Relaxed structures: P63/mmc Re(0001) on Pnma Sr3SiO(100)

11 cells of Re(0001) on 1 of Sr3SiO(100), with [5-4-10] along [001]; the film is strained by +2.9% and −3.5% in the plane and +0.2% along its normal. The learned potential PET-MAD placed the film on the substrate, for up to three pairs of terminations. DFT then relaxed up to 6 Å on each side of the interface, with the rest of the substrate held and the rest of the film rigid, and the same atoms of each slab alone.

The strained slab of P63/mmc Re(0001) alone (Re66), relaxed in r2SCAN+rVV10:
66
Lattice="7.1204 0 0 0 10.0566 0 0 0 24" pbc="T T F"
Re 0.768 0.905 6.504
Re 3.357 1.82 6.504
Re 5.946 2.734 6.504
Re 1.415 3.648 6.504
Re 4.005 4.562 6.504
Re 6.593 5.476 6.504
Re 2.062 6.391 6.504
Re 4.651 7.305 6.504
Re 0.121 8.219 6.504
Re 2.709 9.133 6.504
Re 5.299 10.047 6.504
Re 2.302 0.623 8.613
Re 4.891 1.538 8.613
Re 0.36 2.452 8.614
Re 2.949 3.366 8.614
Re 5.538 4.28 8.613
Re 1.007 5.195 8.613
Re 3.596 6.109 8.614
Re 6.186 7.023 8.613
Re 1.655 7.937 8.613
Re 4.244 8.851 8.614
Re 6.833 9.766 8.614
Re 0.774 0.901 10.923
Re 3.364 1.815 10.923
Re 5.953 2.729 10.923
Re 1.422 3.643 10.923
Re 4.011 4.558 10.923
Re 6.6 5.472 10.923
Re 2.069 6.386 10.923
Re 4.658 7.3 10.923
Re 0.127 8.214 10.923
Re 2.716 9.129 10.923
Re 5.306 10.043 10.923
Re 2.328 0.622 13.108
Re 4.918 1.536 13.108
Re 0.386 2.451 13.108
Re 2.976 3.365 13.108
Re 5.565 4.279 13.108
Re 1.034 5.194 13.108
Re 3.623 6.108 13.108
Re 6.212 7.022 13.108
Re 1.681 7.936 13.108
Re 4.27 8.85 13.108
Re 6.859 9.765 13.108
Re 5.326 0.008 15.369
Re 0.795 0.923 15.369
Re 3.385 1.837 15.369
Re 5.974 2.751 15.369
Re 1.443 3.665 15.369
Re 4.032 4.58 15.369
Re 6.621 5.494 15.369
Re 2.09 6.408 15.369
Re 4.679 7.322 15.369
Re 0.148 8.236 15.369
Re 2.737 9.151 15.369
Re 2.339 0.626 17.5
Re 4.928 1.541 17.5
Re 0.397 2.455 17.5
Re 2.986 3.369 17.5
Re 5.576 4.283 17.5
Re 1.044 5.198 17.5
Re 3.634 6.112 17.5
Re 6.223 7.026 17.5
Re 1.692 7.94 17.5
Re 4.281 8.855 17.5
Re 6.87 9.769 17.5
